Relaxed structures: amorphous In5Se57Te38

A learned potential made each cell by melting and quenching, and DFT then relaxed it at 0 K.

A cell of the glass, with its volume free (In4Se57Te38), relaxed in r2SCAN+rVV10:
99
Lattice="14.8026 0 0 0 14.8026 0 0 0 14.8026" pbc="T T T"
Te 8.55 6.627 0.169
Se 1.689 11.059 0.152
Te 9.696 12.641 0.192
Te 1.295 13.595 0.199
Te 8.941 9.55 0.328
Te 13.309 13.895 0.277
Se 12.161 4.811 0.515
Se 6.683 0.999 0.603
Se 1.73 5.78 0.602
Se 1.392 1.89 0.94
Se 8.311 2.666 1
Se 5.613 12.513 0.962
Te 5.544 6.569 1.546
Te 13.147 10.21 1.486
Se 4.005 13.725 2.02
Te 10.193 5.713 2.149
Te 3.361 3.013 2.158
Se 2.817 7.11 2.202
Te 13.81 1.971 2.331
Se 8.759 13.775 2.383
Te 10.745 10.574 2.827
Te 6.483 10.707 2.775
Se 6.012 4.66 2.994
Se 0.145 11.211 3.049
Se 13.622 7.604 3.187
Te 5.13 1.017 3.384
Se 11.151 2.113 3.397
Te 10.973 14.384 3.52
Se 0.238 4.06 3.648
Se 14.19 0.024 3.823
Se 8.326 7.219 4.105
Se 3.402 9.36 4.423
In 0.75 8.94 4.463
Te 13.219 5.499 4.587
Te 10.341 8.496 4.778
Te 4.948 11.67 4.818
Te 2.723 5.193 4.989
Se 6.802 13.771 4.972
Se 8.368 2.737 5.214
Se 3.584 0.273 5.411
Te 1.017 12.589 5.523
Se 1.68 1.604 5.569
Se 11.693 11.766 5.923
Se 9.402 4.631 6.123
Se 6.241 2.736 6.285
Se 1.38 6.899 6.333
Te 9.224 10.81 6.307
Se 5.235 6.142 6.519
Se 6.425 9.592 6.637
Se 0.019 10.466 6.644
Te 10.575 0.93 6.802
In 3.774 8.308 6.787
Se 2.384 3.427 6.876
In 6.602 0.281 7.183
Se 12.793 7.799 7.322
Se 2.895 12.807 7.327
Te 11.566 3.886 7.498
Te 7.16 7.38 7.721
Se 10.953 6.553 8.053
Se 12.219 12.494 8.121
Se 8.829 0.6 8.629
In 1.7 10.894 8.666
Te 12.489 0.524 8.798
Te 9.503 12.479 9.005
Te 9.624 9.575 9.136
Se 5.3 13.87 9.134
Se 3.394 9.088 9.274
Se 4.779 3.786 9.441
Te 13.555 8.916 9.591
Te 6.713 11.855 9.747
Se 11.581 2.925 9.835
Te 0.851 7.275 10.192
Se 6.312 7.442 10.209
Se 0.324 12.369 10.416
Se 2.828 4.388 10.647
Te 2.112 14.112 10.581
Se 14.14 5.213 10.835
Se 7.815 5.781 10.801
Se 6.454 3.776 11.07
Te 12.014 6.309 11.634
Se 0.655 1.192 11.715
Se 9.804 8.91 11.698
Te 5.231 0.833 11.829
Te 7.934 0.483 11.892
Se 2.267 2.794 12.315
Te 11.448 11.599 12.283
Se 3.738 12.667 12.306
Te 7.89 12.598 12.563
Se 12.644 13.916 12.604
Te 13.71 9.975 12.707
Se 2.587 10.727 12.718
Se 7.743 9.412 12.795
Se 4.08 7.503 13.148
Te 11.056 3.579 13.351
Se 1.66 7.167 13.538
Se 4.958 5.548 13.967
Te 12.841 7.529 13.959
Se 4.916 1.945 14.207
Se 10.173 1.628 14.751

A cell of the glass, with its volume free (In6Se57Te38), relaxed in r2SCAN+rVV10:
101
Lattice="14.7802 0 0 0 14.7802 0 0 0 14.7802" pbc="T T T"
Se 13.167 5.988 0.035
In 14.251 0.893 0.211
Te 10.612 5.206 0.157
Te 11.29 12.178 0.313
In 7.994 0.488 0.381
Se 0.944 3.032 0.483
Se 7.912 3.994 0.474
Se 11.767 1.245 1.059
Se 8.395 12.867 1.247
Te 0.927 13.512 1.187
Se 0.208 8.877 1.422
Te 3.164 0.412 1.694
Se 6.551 5.559 1.671
Te 2.31 7.441 1.866
Se 8.553 2.262 2.2
Se 4.765 4.198 2.266
Te 6.025 9.71 2.425
Te 2.427 10.627 2.487
Se 11.852 7.045 2.894
Te 13.371 12.431 3.095
Te 12.012 2.778 3.162
Se 4.971 7.713 3.396
Se 4.668 11.631 3.481
Te 7.556 13.234 3.67
Te 14.341 1.542 3.9
Se 11.016 11.442 3.978
Se 3.944 14.771 4.029
Se 9.865 7.382 4.059
Te 13.485 8.761 4.101
Te 9.573 0.352 4.212
Se 5.744 3.207 4.286
Te 0.852 4.951 4.515
Se 1.319 10.834 4.793
Te 9.307 5.064 5.036
Se 0.838 7.436 4.975
Se 13.579 14.173 5.012
Se 3.91 2.157 5.275
Se 8.351 1.83 5.884
Se 3.747 6.347 6.079
Te 6.313 6.764 6.098
Te 3.462 10.145 6.209
Se 12.561 4.05 6.338
Te 11.267 11.066 6.449
Se 12.479 8.729 6.509
Se 6.686 9.305 6.478
Se 6.654 12.561 6.515
Se 1.636 0.839 7.038
Se 0.875 4.311 6.957
Se 2.305 13.326 7.069
Se 10.618 5.143 7.187
In 7.954 14.598 7.524
Te 3.437 4.224 7.646
Te 13.098 1.939 7.866
Se 2.333 8.669 7.947
In 4.71 13.433 8.013
Se 6.818 3.711 8.229
Te 14.085 11.576 8.152
Se 10.3 13.828 8.247
Te 7.519 6.26 8.709
Se 2.542 1.776 8.997
Se 6.04 0.62 9.141
Te 6.647 9.22 9.186
Te 10.834 1.386 9.263
Se 14.163 13.841 9.326
Te 1.829 10.643 9.6
Se 12.74 7.159 9.652
Se 12.512 10.483 9.753
Se 1.362 6.01 9.991
Te 8.679 10.9 9.982
Se 4.687 11.938 10.229
Se 7.757 2.963 10.275
Se 13.919 5.196 10.267
Te 0.454 1.598 10.861
Te 6.818 12.958 11.05
Se 11.258 3.905 11.072
Te 8.978 5.023 11.435
Se 5.456 6.046 11.416
Se 0.456 9.303 11.379
In 12.815 12.815 11.438
Te 11.208 7.799 11.615
Se 10.152 13.001 11.612
Se 3.768 3.047 11.838
Se 1.808 7.315 11.878
Se 1.308 12.653 11.929
Te 2.409 0.181 12.303
Te 6.287 8.37 12.261
Se 13.115 0.675 12.584
Te 6.186 2.769 12.838
Se 8.956 1.433 12.914
Se 9.867 11.242 13.173
Te 3.745 5.332 13.31
Te 2.698 10.679 13.343
Te 14.494 4.271 13.399
Se 6.555 11.615 13.358
In 11.241 2.708 13.528
Se 8.341 7.8 13.494
Te 13.004 8.557 13.618
Se 13.402 11.446 13.695
Se 5.491 0.757 14.198
Se 4.507 12.261 14.28
Te 4.043 8.171 14.536

A cell of the glass, with its volume free (In4Se57Te38), relaxed in r2SCAN+rVV10:
99
Lattice="14.8827 0 0 0 14.8827 0 0 0 14.8827" pbc="T T T"
Te 5.491 5.548 0.275
Se 5.986 1.515 0.508
Se 10.834 10.225 0.604
Se 14.557 13.512 0.746
Te 11.224 5.249 0.811
Te 2.375 0.938 0.928
Se 14.103 7.594 1.247
Te 0.958 9.57 1.166
Se 2.651 5.278 1.315
Te 5.398 13.002 1.351
Te 2.078 12.996 1.719
Se 9.283 13.077 1.864
Se 4.39 1.671 2.274
Se 9.304 9.649 2.304
Se 5.8 10.803 2.627
Te 0.201 1.944 2.94
Te 7.343 14.403 2.907
Se 2.978 8.192 2.972
Te 9.792 7.248 3.073
Se 9.736 2.267 3.352
Se 13.855 6.675 3.431
Se 11.648 3.602 3.531
Se 13.331 11.518 3.557
Se 5.992 5.855 3.737
Te 3.691 10.452 3.989
Se 6.29 3.593 4.36
Se 0.598 14.782 4.439
Te 13.056 13.84 4.5
Te 11.995 7.962 4.579
Se 13.155 2.272 4.8
Se 8.45 3.085 5.184
Se 14.667 10.349 5.152
Se 9.707 11.178 5.384
Se 5.575 12.968 5.386
Te 2.737 7.161 5.469
Se 5.335 7.137 5.628
Se 7.715 9.972 5.597
Se 5.632 0.454 5.828
Te 14.217 4.784 6.363
Se 3.45 0.995 6.458
Te 9.19 14.694 6.478
Te 8.697 7.724 6.56
Se 13.642 11.014 7.142
Se 4.366 12.135 7.176
Se 11.076 1.305 7.299
Se 9.919 12.409 7.403
Te 14.394 7.329 7.482
Te 14.603 13.349 7.461
Se 10.412 5.328 7.562
Te 5.06 3.254 7.669
Se 13.177 3.702 8.424
Te 3.374 6.362 8.471
In 9.585 3.078 8.606
Se 6.874 4.821 8.731
Te 0.501 2.276 8.781
Te 4.652 8.836 8.775
Se 10.843 9.317 8.761
Te 7.324 0.947 8.867
In 7.115 7.546 8.856
Te 6.377 11.94 8.895
Se 1.618 12.504 9.062
Te 3.035 0.121 9.2
Te 0.972 6.709 9.726
In 10.7 6.848 9.669
Te 3.982 2.713 10.247
Se 14.355 10.058 10.424
Te 12.233 0.255 10.639
Te 11.913 10.767 10.565
Se 8.802 12.143 10.803
Se 12.677 5.847 11.023
Te 9.098 14.832 10.988
Se 14.645 1.519 11.083
Se 8.429 7.068 11.091
Te 4.739 11.641 11.104
Se 6.329 1.983 11.206
Se 9.96 3 11.175
In 7.774 4.412 11.317
Te 0.868 12.379 11.613
Te 2.475 14.819 12.083
Se 3.746 6.264 12.386
Se 14.739 8.78 12.51
Se 4.858 13.788 12.462
Te 0.761 4.145 12.584
Se 4.824 8.271 12.635
Te 7.726 10.97 12.852
Te 12.641 7.473 12.953
Se 12.392 14.354 13.065
Se 9.714 9.552 13.514
Se 4.918 2.919 13.846
Se 7.749 4.459 14.029
Se 12.182 3.411 14.056
Se 9.478 6.13 14.09
Te 1.72 6.337 14.189
Se 10.746 0.624 14.341
Te 14.251 11.28 14.329
Se 9.096 13.818 14.52
Se 14.431 3.117 14.588
Se 6.037 7.976 14.839
Se 3.036 11.624 14.791

A cell of the glass, with its volume free (In6Se57Te38), relaxed in r2SCAN+rVV10:
101
Lattice="14.8801 0 0 0 14.8801 0 0 0 14.8801" pbc="T T T"
Se 12.783 8.876 0.664
Se 1.258 1.379 0.766
Se 9.673 2.189 0.859
In 10.701 7.258 0.861
Se 7.935 11.326 0.991
Se 13.897 1.976 1.235
Te 3.076 4.57 1.16
Se 4.385 8.761 1.667
Te 8.304 3.99 2.015
Te 4.848 14.027 2.102
Te 12.871 14.724 2.186
Se 6.757 0.859 2.297
Se 0.979 7.196 2.321
Se 8.64 8.029 2.266
Se 2.587 2.387 2.466
In 1.695 9.869 2.501
Se 2.093 12.544 2.527
Se 11.894 5.725 2.869
Te 4.714 6.223 3.074
In 13.403 7.879 3.169
Se 8.531 14.466 3.494
Se 14.079 10.461 3.632
Te 5.404 9.194 3.964
Te 7.268 12.41 4.113
In 9.714 6.618 4.153
Se 5.047 3.829 4.384
Te 12.013 0.947 4.614
In 2.241 6.92 4.905
Se 2.219 12.787 4.888
Se 2.989 9.569 5.025
Se 9.658 10.402 5.013
Se 11.178 13.416 4.966
Se 13.94 4.27 5.15
Te 1.653 0.358 5.245
Te 5.372 0.772 5.318
Se 11.213 8.561 5.262
Te 1.627 3.955 5.36
Se 8.893 4.466 5.475
Se 14.589 7.466 5.892
Te 0.135 9.992 5.974
Te 6.439 4.919 6.225
Se 5.918 13.219 6.178
Se 14.295 0.249 6.57
Se 7.965 7.753 6.85
Se 3.728 6.341 7.198
Te 8.351 10.34 7.205
Se 4.091 1.391 7.439
Te 13.309 3.452 7.528
Te 11.773 13.029 7.472
Te 10.279 1.985 7.773
Te 10.661 6.684 7.835
Te 1.998 4.638 8.052
Te 8.136 0.373 8.196
Se 4.649 8.993 8.253
Se 9.377 12.88 8.285
Se 11.552 9.059 8.379
Se 2.223 9.103 8.621
Te 2.725 13.189 8.589
Se 12.996 5.634 8.795
Se 5.369 11.15 8.901
Te 5.788 2.556 9.021
Te 0.538 14.761 9.02
Te 7.087 7.351 9.427
Se 11.906 1.211 9.627
Se 1.925 11.021 9.907
Te 9.466 5.968 10.212
Se 3.734 4.95 10.743
Se 10.994 9.3 10.678
Te 12.537 12.93 10.742
Te 0.141 3.128 10.97
Se 4.984 1.214 11.089
Te 4.675 10.995 11.439
Te 13.092 10.331 11.619
Se 6.522 14.415 11.558
Se 11.393 2.373 11.69
Se 14.638 7.541 11.68
Te 8.896 2.713 11.771
Te 3.749 7.471 11.76
Se 10.366 13.318 11.919
Te 13.511 5.31 12.158
Se 6.24 7.175 12.183
Se 7.167 11.027 12.211
Se 1.437 13.881 12.154
Te 2.41 3.551 12.389
Se 14.566 0.126 13.184
Te 7.889 0.749 13.44
Se 9.595 8.668 13.454
Se 10.286 5.448 13.898
Se 2.937 13.658 14.005
Se 2.979 7.172 14.124
Te 7.349 9.324 14.188
Se 13.313 13.195 14.229
Se 11.157 14.011 14.151
In 0.14 7.749 14.405
Te 3.346 11.121 14.415
Se 14.376 5.122 14.519
Se 4.98 3.475 14.636
Te 7.063 4.935 14.635
Se 11.393 3.563 14.769
Se 0.832 10.407 14.757
Te 6.131 12.824 14.79

A cell of the glass, with its volume free (In6Se57Te38), relaxed in r2SCAN+rVV10:
101
Lattice="14.7891 0 0 0 14.7891 0 0 0 14.7891" pbc="T T T"
Se 5.416 14.51 0.049
Te 0.51 10.658 0.083
Se 4.275 10.522 0.244
Se 14.136 8.382 0.377
Te 14.045 2.085 0.536
Se 11.455 10.132 0.674
Te 10.925 14.423 0.694
Se 14.408 14.336 0.958
Se 10.529 6.504 1.127
Te 6.361 9.683 1.433
Se 5.574 6.076 1.607
Te 9.755 11.686 1.87
Te 3.102 3.812 2.266
Se 4.554 14.1 2.254
Se 14.729 11.589 2.36
Se 9.961 0.72 2.832
Se 4.683 7.834 2.801
Se 1.635 1.751 2.896
Se 7.287 5.055 2.942
Te 14.377 5.737 2.948
Se 14.473 8.353 2.909
Te 8.925 7.031 3.253
Se 11.135 3.684 3.481
Te 13.997 2.628 3.581
Te 6.628 13.358 3.571
Se 6.132 10.882 3.771
Te 1.927 10.791 3.878
Te 2.078 5.5 4.172
Se 5.929 1.963 4.383
Te 11.522 5.846 4.588
Se 11.208 14.658 4.634
Se 14.536 13.971 4.687
Te 10.541 10.31 4.893
Te 2.185 13.37 4.965
Se 8.011 2.656 5.276
Se 7.436 7.358 5.662
Te 14.678 8.963 5.715
Se 4.764 4.846 5.841
Te 9.457 12.777 5.758
Se 4.698 0.838 6.047
Se 2.588 1.96 6.134
Se 14.496 3.316 6.2
Se 3.914 9.635 6.265
In 7.397 4.881 6.579
Te 13.242 12.803 6.615
Se 14.16 6.639 6.701
Se 2.15 8.173 6.785
Se 10.623 2.853 6.889
Se 10.565 5.169 7.014
Se 7.384 11.383 7.047
Se 10.96 9.172 7.145
In 8.345 9.013 7.496
Se 7.834 0.603 7.675
Te 13.159 1.749 7.697
Se 3.802 11.46 7.783
Te 3.902 5.278 8.118
Te 0.521 12.759 8.454
Te 2.272 2.7 8.589
Se 0.354 0.604 9.168
Se 7.599 4.402 9.22
Te 13.332 6.697 9.242
Te 7.131 13.513 9.228
In 9.26 2.239 9.347
Se 6.589 8.127 9.287
Te 5.186 3.089 9.409
Te 13.429 10.794 9.409
Se 11.159 0.121 9.525
Te 10.096 12.701 9.514
In 5.12 10.272 9.681
Se 9.943 7.022 9.9
Se 3.781 14.032 9.888
Te 1.11 7.439 10.046
Se 11.265 3.479 10.827
Se 10.308 9.126 10.938
Se 3.19 9.351 11.209
Te 5.936 0.378 11.307
Te 2.263 12.64 11.373
Te 14.32 3.475 11.478
In 7.739 9.129 11.515
Se 6.586 11.47 11.509
Te 3.378 5.429 11.801
Se 8.512 1.201 11.894
Te 9.969 5.33 11.901
Se 13.855 11.101 11.935
Se 2.06 3.245 12.089
Se 10.207 12.246 12.117
Te 12.713 6.995 12.385
Se 0.91 14.577 12.434
Se 0.367 8.036 12.459
Te 12.528 13.233 12.519
Se 6.84 7.513 13.301
In 4.457 8.55 13.34
Se 13.576 4.836 13.488
Se 5.97 3.711 13.762
Te 8.214 2.663 14.006
Se 2.833 6.481 14
Se 11.756 1.75 14.183
Te 4.12 1.823 14.34
Se 1.692 14.142 14.655
Se 9.958 8.452 14.76
Te 7.763 11.806 14.782
